Relaxed structures from a DFT study of the 180° domain wall on (010) in polar orthorhombic (Pca21) Hf0.250Zr0.750O2

They can include metastable forms and reference structures, such as a clean host or a free molecule. Learned potentials proposed many of the starting structures, and made any amorphous part.

The alloy with the wall at one place (18 Hf, 144 O and 54 Zr atoms), relaxed in r2SCAN+rVV10:
216
Lattice="5.0729 5.2604 -0.0018 -5.0729 5.2604 0.0024 -0.0194 0.0025 45.6351" pbc="T T T"
O -1.333 1.561 0.012
O 1.219 3.782 0.019
O 3.747 4.126 0.022
O -3.862 6.331 -0.002
O 1.211 6.333 -0.004
O -1.328 6.823 -0.002
O 1.215 9.035 0.008
Zr 0.014 2.546 1.233
Zr -2.533 5.328 1.224
Hf 2.536 5.354 1.221
Zr 0.014 7.806 1.23
O 1.705 1.856 2.282
O -0.823 5.988 2.263
O 4.245 5.977 2.261
O 1.724 7.121 2.278
O -0.913 3.392 2.824
O -3.428 4.457 2.831
O 1.641 4.46 2.808
O -0.886 8.643 2.845
Hf -2.612 2.769 3.912
Zr 2.463 2.762 3.906
Zr -0.069 5.11 3.897
Zr -0.075 10.37 3.902
O -1.323 1.44 4.908
O -3.862 6.448 4.927
O 1.217 6.459 4.91
O -1.316 6.689 4.917
O 1.213 3.827 5.268
O -1.318 4.038 5.26
O 3.759 4.045 5.275
O 1.218 9.077 5.268
Hf -0.052 2.463 6.264
Zr -2.587 5.408 6.274
Zr 2.482 5.414 6.272
Hf -0.054 7.725 6.266
O 1.756 1.934 7.268
O -0.76 5.969 7.266
O 4.306 5.974 7.265
O 1.752 7.193 7.269
O -0.763 3.334 7.952
O -3.297 4.562 7.974
O 1.778 4.563 7.974
O -0.763 8.594 7.959
Zr -2.591 2.783 8.962
Zr 2.479 2.787 8.965
Zr -0.056 5.099 8.967
Zr -0.061 10.356 8.964
O -1.321 1.402 9.963
O -3.855 6.475 9.957
O 1.225 6.468 9.964
O -1.315 6.67 9.953
O 1.228 3.852 10.347
O -1.313 4.035 10.335
O 3.755 4.042 10.346
O 1.221 9.102 10.332
Zr -0.053 2.463 11.327
Zr -2.594 5.414 11.324
Hf 2.49 5.422 11.322
Zr -0.054 7.725 11.326
O 1.784 1.928 12.317
O 4.31 5.947 12.328
O -0.76 5.954 12.323
O 1.788 7.18 12.317
O -0.758 3.325 13.029
O -3.307 4.559 13.028
O 1.787 4.559 13.02
O -0.74 8.583 13.043
Zr -2.59 2.782 14.021
Zr 2.485 2.788 14.02
Zr -0.049 5.095 14.022
Hf -0.053 10.348 14.025
O -1.31 1.397 15.007
O -3.857 6.466 15.003
O 1.224 6.476 15.019
O -1.315 6.666 15.017
O 1.224 3.841 15.393
O -1.316 4.035 15.395
O 3.764 4.042 15.392
O 1.217 9.106 15.387
Zr -0.058 2.461 16.381
Zr -2.599 5.411 16.379
Zr 2.486 5.414 16.384
Zr -0.055 7.728 16.384
O 1.775 1.925 17.376
O -0.771 5.962 17.39
O 4.319 5.953 17.388
O 1.775 7.182 17.393
O -0.779 3.323 18.08
O 1.768 4.549 18.08
O -3.308 4.551 18.084
O -0.759 8.593 18.092
Hf -2.583 2.786 19.075
Zr 2.486 2.779 19.078
Zr -0.05 5.102 19.076
Hf -0.05 10.35 19.081
O -1.324 1.413 20.069
O -3.859 6.452 20.082
O 1.228 6.462 20.087
O -1.315 6.683 20.101
O 1.226 3.821 20.445
O -1.323 4.055 20.428
O 3.758 4.07 20.444
O 1.218 9.073 20.421
Zr -0.077 2.478 21.442
Zr -2.612 5.391 21.444
Hf 2.468 5.402 21.433
Zr -0.062 7.746 21.454
O -0.914 6.038 22.544
O 4.174 6.007 22.498
O 1.649 7.08 22.536
O 1.616 1.816 22.55
O -0.838 3.355 23.07
O -3.361 4.482 23.072
O 1.723 4.486 23.06
O -0.807 8.616 23.102
Hf -2.535 2.723 24.122
Zr 2.556 2.693 24.127
Zr 0.038 5.174 24.108
Zr 0.015 10.451 24.117
O -1.325 1.497 25.315
O 1.221 3.7 25.346
O -1.323 4.197 25.327
O 1.215 6.424 25.328
O 3.759 4.2 25.354
O -3.856 6.4 25.365
O -1.329 6.753 25.403
O 1.226 8.969 25.355
Zr -0.126 2.707 26.564
Hf -2.64 5.18 26.562
Zr 2.41 5.197 26.567
Hf -0.122 8.005 26.571
O -1.829 3.402 27.603
O -4.35 4.532 27.612
O 0.714 4.521 27.613
O -1.803 8.658 27.631
O 3.328 6.07 28.144
O 0.777 7.117 28.144
O 0.768 1.876 28.178
O -1.782 6.045 28.175
Zr -0.046 0.151 29.245
Zr -0.059 5.413 29.238
Zr -2.588 7.767 29.25
Zr 2.483 7.768 29.238
O 1.19 3.837 30.27
O -1.345 4.081 30.263
O 3.729 4.089 30.27
O 1.192 9.093 30.261
O -1.349 1.445 30.603
O -3.881 6.473 30.617
O 1.19 6.476 30.597
O -1.343 6.705 30.611
Zr -0.074 2.799 31.627
Zr -2.601 5.121 31.627
Zr 2.46 5.125 31.624
Zr -0.067 8.056 31.625
O -1.903 3.342 32.627
O 3.185 3.35 32.628
O 0.635 4.575 32.631
O 0.646 9.834 32.621
O 0.666 1.938 33.319
O -1.859 5.979 33.321
O 3.19 5.986 33.32
O 0.666 7.198 33.323
Zr -0.051 0.176 34.315
Hf -0.055 5.441 34.325
Zr -2.584 7.743 34.323
Hf 2.478 7.739 34.318
O 1.205 3.874 35.293
O 3.754 4.05 35.312
O -1.331 4.061 35.29
O 1.218 9.115 35.306
O -1.332 1.434 35.678
O -3.857 6.488 35.698
O 1.205 6.501 35.684
O -1.32 6.676 35.701
Zr -0.052 2.806 36.666
Hf -2.592 5.103 36.661
Zr 2.485 5.119 36.67
Hf -0.054 8.071 36.665
O -1.88 3.357 37.665
O -4.408 4.568 37.664
O 0.665 4.568 37.672
O -1.863 8.606 37.674
O 0.636 1.946 38.373
O -1.909 5.969 38.361
O 3.184 5.979 38.365
O 0.639 7.205 38.355
Zr -0.064 0.168 39.364
Zr -0.079 5.429 39.356
Zr -2.607 7.749 39.363
Zr 2.464 7.752 39.358
O 1.187 3.839 40.381
O -1.344 4.074 40.384
O 3.727 4.074 40.379
O 1.196 9.112 40.381
O -1.343 1.462 40.728
O -3.885 6.465 40.745
O 1.188 6.466 40.711
O -1.355 6.707 40.724
Hf -0.059 2.791 41.73
Hf -2.595 5.126 41.73
Zr 2.476 5.137 41.734
Zr -0.06 8.044 41.738
O -1.75 3.438 42.812
O -4.269 4.484 42.832
O 0.779 4.473 42.821
O -1.74 8.71 42.845
O -1.849 6.037 43.345
O 0.671 1.894 43.364
O 3.219 6.032 43.364
O 0.696 7.145 43.355
Zr 2.371 2.566 44.407
Zr -0.163 5.348 44.401
Zr 4.91 5.339 44.405
Zr 2.389 7.833 44.403
O -1.344 4.119 45.621

The alloy with the wall at one place (18 Hf, 144 O and 54 Zr atoms), relaxed in r2SCAN+rVV10:
216
Lattice="5.0729 5.2604 0.0022 -5.0729 5.2604 -0.0024 0.0201 -0.0004 45.6357" pbc="T T T"
O -1.293 4.116 0
O -1.292 6.816 0.003
O 1.262 9.022 0.015
Zr 0.056 2.547 1.218
Hf -2.491 5.345 1.208
Zr 2.591 5.329 1.218
Hf 0.057 7.79 1.211
O 1.765 1.865 2.255
O -0.784 5.994 2.254
O 4.289 6.004 2.267
O 1.736 7.131 2.269
O -0.836 3.394 2.825
O -3.364 4.476 2.81
O 1.688 4.463 2.809
O -0.839 8.663 2.793
Zr -2.553 2.759 3.891
Zr 2.526 2.757 3.891
Zr -0.018 5.116 3.89
Zr -0.009 10.372 3.888
O -1.258 1.431 4.912
O -3.793 6.443 4.908
O 1.279 6.439 4.917
O -1.256 6.69 4.916
O 3.818 4.049 5.248
O 1.281 3.819 5.255
O -1.256 4.053 5.261
O 1.281 9.082 5.258
Zr -0.001 2.472 6.271
Zr -2.532 5.403 6.274
Zr 2.542 5.403 6.273
Zr 0.011 7.724 6.276
O 1.822 1.917 7.273
O 4.37 5.949 7.269
O -0.709 5.955 7.283
O 1.839 7.184 7.277
O -0.73 3.328 7.975
O -3.257 4.538 7.973
O 1.796 4.549 7.966
O -0.731 8.589 7.96
Hf -2.547 2.792 8.971
Zr 2.524 2.777 8.965
Hf -0.011 5.085 8.968
Zr -0.012 10.35 8.968
O -1.282 1.408 9.943
O 1.255 6.479 9.937
O -3.807 6.462 9.958
O -1.27 6.654 9.954
O 1.256 3.846 10.327
O -1.28 4.04 10.331
O 3.805 4.022 10.344
O 1.269 9.095 10.35
Zr -0.014 2.461 11.317
Hf -2.54 5.417 11.313
Zr 2.519 5.413 11.313
Hf -0.008 7.713 11.309
O 1.819 1.91 12.314
O -0.726 5.956 12.313
O 4.342 5.96 12.321
O 1.798 7.178 12.317
O -0.704 3.321 13.021
O 1.827 4.548 13.014
O -3.228 4.556 13.01
O -0.697 8.579 13.001
Zr -2.531 2.775 14.01
Zr 2.547 2.774 14.006
Zr 0.002 5.097 14.013
Zr 0.014 10.356 14.002
O -1.25 1.427 15.029
O -3.792 6.452 15.028
O 1.283 6.451 15.027
O -1.259 6.673 15.03
O 1.279 3.803 15.376
O -1.252 4.059 15.39
O 3.821 4.061 15.358
O 1.29 9.078 15.374
Hf -0.004 2.473 16.377
Hf -2.542 5.4 16.376
Zr 2.532 5.387 16.384
Zr -0.006 7.743 16.386
O 1.685 1.827 17.46
O -0.868 6.04 17.478
O 4.226 6.056 17.476
O 1.672 7.075 17.493
O -0.735 3.372 18.012
O -3.291 4.486 17.989
O 1.786 4.495 18.016
O -0.766 8.642 17.997
Zr -4.972 5.175 19.046
Zr -2.432 2.698 19.051
Zr 0.096 5.188 19.056
Zr -2.457 7.953 19.054
O -1.252 1.477 20.309
O 1.305 3.7 20.299
O -1.238 4.19 20.282
O 3.837 4.187 20.276
O -3.776 6.404 20.263
O 1.295 6.393 20.313
O -1.243 6.747 20.288
O 1.304 8.954 20.278
Zr -0.05 2.718 21.52
Zr -2.571 5.189 21.509
Hf 2.514 5.169 21.502
Zr -0.029 7.968 21.51
O -4.287 4.535 22.536
O -1.74 3.4 22.572
O 0.813 4.536 22.557
O -1.741 8.66 22.551
O 0.878 1.858 23.101
O -1.656 6.061 23.101
O 3.39 6.06 23.107
O 0.869 7.144 23.13
Zr 0.041 0.149 24.18
Zr 0.05 5.409 24.185
Hf 2.582 7.747 24.197
Zr -2.485 7.76 24.186
O 1.292 3.826 25.204
O -1.243 4.062 25.196
O 3.836 4.069 25.205
O 1.296 9.083 25.19
O -1.243 1.438 25.547
O -3.787 6.474 25.546
O 1.295 6.48 25.553
O -1.24 6.694 25.557
Hf 0.023 2.794 26.549
Hf 0.03 8.056 26.548
Zr -2.51 5.107 26.553
Zr 2.562 5.108 26.56
O -4.336 4.547 27.547
O -1.784 3.324 27.551
O 0.736 4.547 27.552
O -1.778 8.586 27.551
O 0.735 1.924 28.236
O 0.737 7.184 28.239
O -1.806 5.954 28.257
O 3.271 5.957 28.259
Zr 0.03 0.16 29.247
Zr 0.031 5.423 29.25
Zr -2.508 7.734 29.242
Zr 2.565 7.732 29.252
O 1.294 3.855 30.243
O -1.247 4.042 30.241
O 3.822 4.052 30.245
O 1.287 9.11 30.242
O -1.254 1.407 30.629
O -3.788 6.483 30.616
O 1.292 6.477 30.629
O -1.249 6.676 30.618
Zr 0.028 2.791 31.608
Zr -2.513 5.103 31.609
Hf 2.562 5.097 31.604
Zr 0.023 8.057 31.611
O -1.804 3.335 32.607
O -4.348 4.566 32.615
O 0.743 4.569 32.605
O -1.823 8.593 32.592
O 0.719 1.93 33.319
O -1.806 5.963 33.312
O 3.27 5.956 33.306
O 0.723 7.198 33.318
Hf 0.018 0.172 34.307
Zr 0.028 5.422 34.307
Zr -2.511 7.734 34.304
Zr 2.561 7.732 34.304
O 1.288 3.852 35.302
O -1.251 4.044 35.302
O 3.829 4.051 35.285
O 1.282 9.122 35.291
O -1.246 1.411 35.669
O -3.792 6.477 35.671
O 1.289 6.482 35.681
O -1.25 6.678 35.68
Zr 0.024 2.791 36.668
Zr -2.514 5.105 36.666
Zr 2.571 5.107 36.665
Zr 0.033 8.057 36.664
O -1.806 3.335 37.677
O -4.348 4.566 37.673
O 0.745 4.556 37.674
O -1.8 8.595 37.658
O 0.73 1.927 38.37
O -1.795 5.968 38.363
O 3.281 5.969 38.371
O 0.753 7.194 38.366
Hf 0.02 0.167 39.364
Zr 0.026 5.42 39.36
Zr -2.514 7.742 39.354
Hf 2.557 7.731 39.366
O 1.295 3.844 40.385
O -1.253 4.049 40.368
O 3.829 4.074 40.367
O 1.289 9.099 40.354
O -1.253 1.437 40.719
O -3.79 6.454 40.712
O 1.3 6.459 40.726
O -1.246 6.706 40.717
Zr 0.036 2.775 41.734
Zr -2.493 5.126 41.724
Hf 2.582 5.12 41.721
Zr 0.048 8.04 41.728
O -1.66 3.437 42.842
O -4.205 4.498 42.799
O 0.884 4.499 42.807
O -1.665 8.703 42.807
O -1.735 6.034 43.35
O 0.795 1.896 43.362
O 3.316 6.034 43.356
O 0.794 7.174 43.375
Zr -0.054 0.081 44.394
Zr -0.049 5.334 44.399
Zr -2.571 7.819 44.399
Hf 2.496 7.805 44.416
O -1.268 1.56 45.629
O 1.274 3.775 45.629
O 3.817 4.105 45.627
O -3.803 6.32 45.62
O 1.271 6.33 45.627

The alloy with the wall at one place (18 Hf, 144 O and 54 Zr atoms), relaxed in r2SCAN+rVV10:
216
Lattice="5.0729 5.2604 0 -5.0729 5.2604 0 0.0407 -0.001 45.6357" pbc="T T T"
O -1.294 4.118 -0.002
O -1.292 6.818 0.003
O 1.26 9.022 0.01
Zr 0.055 2.55 1.218
Hf -2.491 5.345 1.208
Zr 2.591 5.33 1.218
Hf 0.057 7.793 1.211
O 1.76 1.863 2.258
O -0.789 6 2.257
O 4.283 6.01 2.268
O 1.731 7.129 2.273
O -0.841 3.4 2.82
O -3.369 4.474 2.805
O 1.683 4.461 2.804
O -0.844 8.67 2.79
Zr -2.551 2.759 3.89
Zr 2.528 2.758 3.89
Zr -0.016 5.12 3.889
Zr -0.007 10.376 3.887
O -1.255 1.437 4.915
O -3.79 6.442 4.914
O 1.281 6.438 4.92
O -1.254 6.696 4.919
O 3.82 4.055 5.244
O 1.284 3.817 5.251
O -1.254 4.059 5.258
O 1.283 9.081 5.253
Zr 0 2.478 6.273
Zr -2.53 5.403 6.276
Zr 2.543 5.403 6.275
Zr 0.013 7.73 6.278
O 1.807 1.909 7.286
O -0.722 5.967 7.295
O 4.356 5.961 7.278
O 1.827 7.179 7.288
O -0.736 3.337 7.968
O -3.261 4.534 7.966
O 1.789 4.545 7.955
O -0.736 8.601 7.953
Hf -2.535 2.788 8.971
Zr 2.536 2.773 8.962
Hf 0 5.095 8.967
Zr 0.001 10.363 8.966
O -1.268 1.432 9.973
O -3.795 6.447 9.992
O 1.267 6.463 9.961
O -1.26 6.677 9.979
O 1.265 3.819 10.31
O -1.272 4.073 10.319
O 3.816 4.057 10.328
O 1.278 9.069 10.337
Zr -0.016 2.486 11.337
Hf -2.547 5.399 11.331
Zr 2.518 5.398 11.33
Hf -0.013 7.737 11.324
O 1.676 1.816 12.434
O -0.86 6.049 12.411
O 4.2 6.057 12.44
O 1.664 7.096 12.418
O 1.766 4.493 12.946
O -0.754 8.644 12.947
O -0.76 3.381 12.962
O -3.281 4.501 12.963
Zr -2.453 2.691 14.005
Zr -4.971 5.187 14.003
Zr 0.078 5.183 14.002
Zr -2.441 7.962 14
O 1.294 3.693 15.226
O -1.24 4.185 15.239
O 3.833 4.19 15.225
O 1.292 6.4 15.222
O -1.25 6.735 15.231
O 1.299 8.956 15.239
O -1.243 1.492 15.258
O -3.785 6.397 15.269
Hf -0.039 2.722 16.453
Hf -2.583 5.156 16.458
Zr 2.496 5.181 16.453
Zr -0.051 7.964 16.459
O -1.747 3.37 17.497
O -4.273 4.513 17.506
O 0.778 4.508 17.491
O -1.749 8.639 17.5
O -1.691 6.04 18.038
O 0.826 1.862 18.062
O 3.375 6.026 18.071
O 0.854 7.105 18.055
Zr 0.026 0.135 19.137
Zr 0.025 5.397 19.131
Zr -2.519 7.749 19.13
Zr 2.567 7.746 19.137
O -1.266 4.063 20.15
O 1.274 3.829 20.155
O 3.802 4.069 20.154
O 1.27 9.077 20.151
O -1.274 1.418 20.515
O -3.804 6.463 20.495
O 1.272 6.455 20.504
O -1.268 6.686 20.488
Zr 0.004 2.784 21.513
Zr -2.53 5.103 21.512
Hf 2.542 5.101 21.504
Zr 0.006 8.042 21.509
O -1.818 3.338 22.521
O -4.36 4.568 22.5
O 0.731 4.569 22.504
O -1.823 8.603 22.505
O 0.731 1.93 23.204
O -1.801 5.972 23.203
O 3.248 5.97 23.204
O 0.734 7.201 23.212
Zr 0.015 0.163 24.201
Zr 0.024 5.421 24.203
Zr -2.513 7.733 24.207
Hf 2.553 7.722 24.208
O 1.279 3.847 25.193
O -1.255 4.028 25.182
O 3.823 4.037 25.195
O 1.284 9.102 25.182
O -1.257 1.417 25.573
O -3.799 6.486 25.58
O 1.282 6.492 25.577
O -1.25 6.67 25.584
Hf 0.012 2.795 26.549
Hf 0.019 8.057 26.549
Zr -2.518 5.094 26.554
Zr 2.553 5.097 26.559
O -1.807 3.315 27.546
O -4.36 4.549 27.542
O 0.711 4.55 27.545
O -1.803 8.577 27.547
O 0.704 1.931 28.25
O -1.835 5.943 28.268
O 3.241 5.946 28.267
O 0.708 7.189 28.251
Zr 0.015 0.159 29.25
Zr -2.524 7.728 29.247
Zr 0.016 5.422 29.252
Zr 2.55 7.726 29.253
O 1.281 3.855 30.241
O -1.26 4.035 30.239
O 3.809 4.046 30.243
O 1.274 9.11 30.239
O -1.267 1.402 30.632
O -3.801 6.482 30.622
O 1.279 6.476 30.632
O -1.262 6.671 30.621
Zr 0.016 2.789 31.608
Zr -2.525 5.1 31.609
Hf 2.549 5.094 31.604
Zr 0.011 8.056 31.611
O -1.818 3.332 32.605
O 3.236 3.33 32.593
O -4.362 4.564 32.614
O 0.729 4.567 32.603
O 0.706 1.929 33.32
O -1.819 5.96 33.313
O 3.257 5.952 33.305
O 0.71 7.197 33.319
Hf 0.007 0.171 34.307
Zr 0.017 5.421 34.307
Zr -2.522 7.732 34.307
Zr 2.55 7.73 34.302
O 1.277 3.851 35.301
O -1.261 4.041 35.301
O 3.818 4.049 35.284
O 1.271 9.121 35.288
O -1.256 1.409 35.669
O -3.802 6.476 35.673
O 1.279 6.481 35.681
O -1.26 6.676 35.68
Zr 0.014 2.79 36.667
Zr -2.524 5.104 36.666
Zr 2.562 5.105 36.665
Zr 0.024 8.056 36.664
O -1.815 3.334 37.675
O -4.357 4.565 37.672
O 0.735 4.555 37.673
O -1.809 8.594 37.659
O 0.722 1.927 38.369
O -1.804 5.967 38.362
O 3.273 5.968 38.368
O 0.745 7.193 38.366
Hf 0.013 0.166 39.364
Zr 0.019 5.419 39.36
Zr -2.521 7.74 39.357
Hf 2.55 7.73 39.363
O 1.283 9.099 40.35
O 1.289 3.844 40.383
O -1.259 4.048 40.366
O 3.822 4.073 40.365
O -1.258 1.435 40.718
O -3.795 6.454 40.713
O 1.295 6.459 40.725
O -1.252 6.705 40.716
Zr 0.031 2.775 41.733
Zr -2.498 5.126 41.724
Hf 2.577 5.119 41.72
Zr 0.043 8.039 41.727
O -1.667 3.435 42.839
O -4.212 4.5 42.796
O 0.878 4.5 42.804
O -1.672 8.701 42.805
O -1.739 6.032 43.35
O 0.791 1.897 43.362
O 3.311 6.033 43.354
O 0.789 7.176 43.376
Zr 2.5 2.558 44.402
Zr -0.05 5.336 44.399
Zr 5.017 5.343 44.394
Hf 2.493 7.804 44.414
O -1.247 1.561 45.629
O 1.293 3.775 45.627
O 3.835 4.106 45.624
O -3.783 6.32 45.623
O 1.291 6.33 45.628

The alloy with the wall at one place (18 Hf, 144 O and 54 Zr atoms), relaxed in r2SCAN+rVV10:
216
Lattice="5.0729 5.2604 0 -5.0729 5.2604 0 0.0407 -0.001 45.6357" pbc="T T T"
O -1.33 1.561 0.001
O 1.209 3.777 0
O -1.337 4.117 0.007
O 3.752 4.106 -0.001
O -3.866 6.321 -0.003
O 1.208 6.331 0.001
O -1.334 6.817 0.012
O 1.216 9.023 0.019
Zr 0.012 2.549 1.228
Hf -2.533 5.346 1.216
Zr 2.549 5.331 1.227
Hf 0.014 7.792 1.22
O 1.721 1.866 2.265
O -0.829 5.997 2.264
O 4.243 6.008 2.276
O 1.691 7.133 2.28
O -0.881 3.4 2.832
O -3.41 4.476 2.816
O 1.643 4.462 2.815
O -0.884 8.669 2.802
Zr -2.594 2.762 3.9
Zr 2.485 2.76 3.9
Zr -0.058 5.12 3.899
Zr -0.049 10.376 3.898
O -1.297 1.436 4.921
O -3.832 6.447 4.92
O 1.239 6.442 4.926
O -1.295 6.695 4.924
O 1.242 3.824 5.264
O -1.296 4.057 5.269
O 3.778 4.053 5.257
O 1.241 9.086 5.264
Zr -0.04 2.477 6.28
Zr -2.57 5.408 6.283
Zr 2.503 5.408 6.282
Zr -0.028 7.729 6.285
O 1.786 1.923 7.281
O -0.745 5.959 7.291
O 4.333 5.953 7.274
O 1.803 7.19 7.284
O -0.766 3.333 7.985
O -3.293 4.544 7.982
O 1.76 4.555 7.976
O -0.767 8.595 7.973
Hf -2.584 2.798 8.98
Zr 2.487 2.784 8.974
Hf -0.048 5.091 8.977
Zr -0.049 10.355 8.978
O -1.318 1.412 9.949
O 1.218 6.488 9.943
O -3.843 6.47 9.966
O -1.306 6.659 9.96
O 1.219 3.856 10.338
O -1.317 4.044 10.341
O 3.768 4.025 10.355
O 1.232 9.105 10.358
Zr -0.049 2.465 11.324
Hf -2.574 5.426 11.32
Zr 2.485 5.423 11.321
Hf -0.041 7.719 11.317
O 1.799 1.926 12.312
O -0.746 5.955 12.31
O 4.323 5.958 12.316
O 1.779 7.195 12.313
O -0.733 3.321 13.035
O -3.257 4.571 13.026
O 1.799 4.562 13.03
O -0.724 8.58 13.022
Zr -2.577 2.792 14.021
Zr 2.501 2.789 14.015
Zr -0.044 5.097 14.023
Zr -0.032 10.357 14.014
O -1.294 1.416 15.01
O -3.835 6.478 15.015
O 1.237 6.48 15.005
O -1.304 6.662 15.011
O 1.236 3.841 15.395
O -1.296 4.038 15.41
O 3.779 4.039 15.383
O 1.247 9.117 15.396
Hf -0.029 2.461 16.369
Hf -2.569 5.426 16.372
Zr 2.503 5.419 16.373
Zr -0.036 7.731 16.376
O 1.786 1.923 17.372
O -0.765 5.965 17.38
O 4.331 5.972 17.374
O 1.781 7.179 17.381
O -0.715 3.325 18.068
O -3.263 4.557 18.061
O 1.812 4.56 18.076
O -0.733 8.595 18.074
Zr -2.544 2.785 19.061
Zr 2.519 2.78 19.071
Zr -0.013 5.107 19.066
Zr -0.014 10.368 19.069
O -1.281 1.425 20.089
O -3.811 6.461 20.086
O 1.264 6.455 20.094
O -1.274 6.692 20.092
O 1.268 3.823 20.438
O -1.272 4.07 20.425
O 3.796 4.074 20.44
O 1.264 9.078 20.423
Zr -0.031 2.49 21.448
Zr -2.567 5.394 21.446
Hf 2.509 5.405 21.437
Zr -0.021 7.75 21.45
O -0.874 6.046 22.54
O 4.203 6.023 22.517
O 1.682 7.083 22.544
O 1.654 1.82 22.552
O -0.802 3.368 23.072
O -3.318 4.486 23.074
O 1.754 4.489 23.056
O -0.774 8.629 23.088
Hf -2.488 2.717 24.128
Zr 2.597 2.701 24.123
Zr 0.072 5.182 24.111
Zr 0.057 10.452 24.115
O -1.283 1.503 25.343
O 1.261 3.703 25.343
O -1.274 4.191 25.338
O 1.258 6.42 25.336
O 1.261 8.963 25.346
O 3.802 4.199 25.353
O -3.825 6.413 25.358
O -1.28 6.753 25.38
Hf -0.078 2.722 26.558
Zr -2.612 5.185 26.57
Zr 2.451 5.188 26.57
Hf -0.075 7.992 26.567
O -1.777 3.359 27.606
O 0.741 4.499 27.608
O -1.775 8.626 27.613
O 0.748 9.758 27.615
O 0.811 7.099 28.149
O 0.807 1.845 28.15
O -1.738 6.021 28.188
O 3.341 6.026 28.177
Zr -0.012 0.136 29.245
Zr -0.01 5.398 29.248
Zr 2.524 7.749 29.242
Zr -2.551 7.75 29.24
O 1.236 3.825 30.265
O -1.304 4.063 30.262
O 3.765 4.074 30.267
O 1.23 9.079 30.263
O -1.311 1.422 30.615
O -3.845 6.463 30.604
O 1.236 6.456 30.612
O -1.304 6.69 30.607
Zr -0.031 2.781 31.62
Zr -2.571 5.107 31.621
Hf 2.503 5.101 31.616
Zr -0.035 8.047 31.623
O -1.847 3.34 32.624
O 3.205 3.337 32.611
O 0.699 4.561 32.621
O 0.681 9.818 32.632
O 0.684 1.92 33.319
O -1.842 5.968 33.312
O 3.234 5.961 33.303
O 0.688 7.188 33.318
Hf -0.03 0.168 34.316
Zr -0.022 5.418 34.316
Zr -2.56 7.734 34.316
Zr 2.512 7.732 34.311
O 1.237 3.847 35.313
O -1.302 4.044 35.314
O 3.778 4.052 35.296
O 1.231 9.117 35.3
O -1.296 1.411 35.676
O -3.843 6.473 35.681
O 1.238 6.478 35.689
O -1.301 6.678 35.687
Zr -0.027 2.788 36.678
Zr -2.565 5.104 36.677
Zr 2.521 5.105 36.675
Zr -0.017 8.054 36.675
O -1.855 3.333 37.687
O 3.224 3.332 37.67
O 0.696 4.554 37.685
O 0.676 9.824 37.684
O 0.682 1.925 38.379
O -1.843 5.967 38.371
O 3.233 5.967 38.378
O 0.705 7.191 38.375
Hf -0.029 0.165 39.374
Zr -0.023 5.418 39.37
Zr -2.563 7.739 39.367
Hf 2.508 7.728 39.374
O 1.247 3.842 40.394
O -1.301 4.047 40.377
O 3.78 4.073 40.376
O 1.241 9.097 40.361
O -1.301 1.434 40.729
O -3.839 6.452 40.724
O 1.252 6.458 40.736
O -1.295 6.704 40.727
Zr -0.012 2.774 41.743
Zr -2.54 5.124 41.734
Hf 2.534 5.118 41.73
Zr 0 8.039 41.737
O -1.712 3.433 42.848
O -4.257 4.5 42.805
O 0.833 4.501 42.813
O -1.715 8.7 42.815
O 0.746 1.897 43.373
O -1.784 6.031 43.36
O 3.266 6.031 43.365
O 0.744 7.175 43.386
Zr 2.457 2.558 44.411
Zr -0.093 5.335 44.408
Zr 4.975 5.342 44.403
Hf 2.451 7.804 44.423
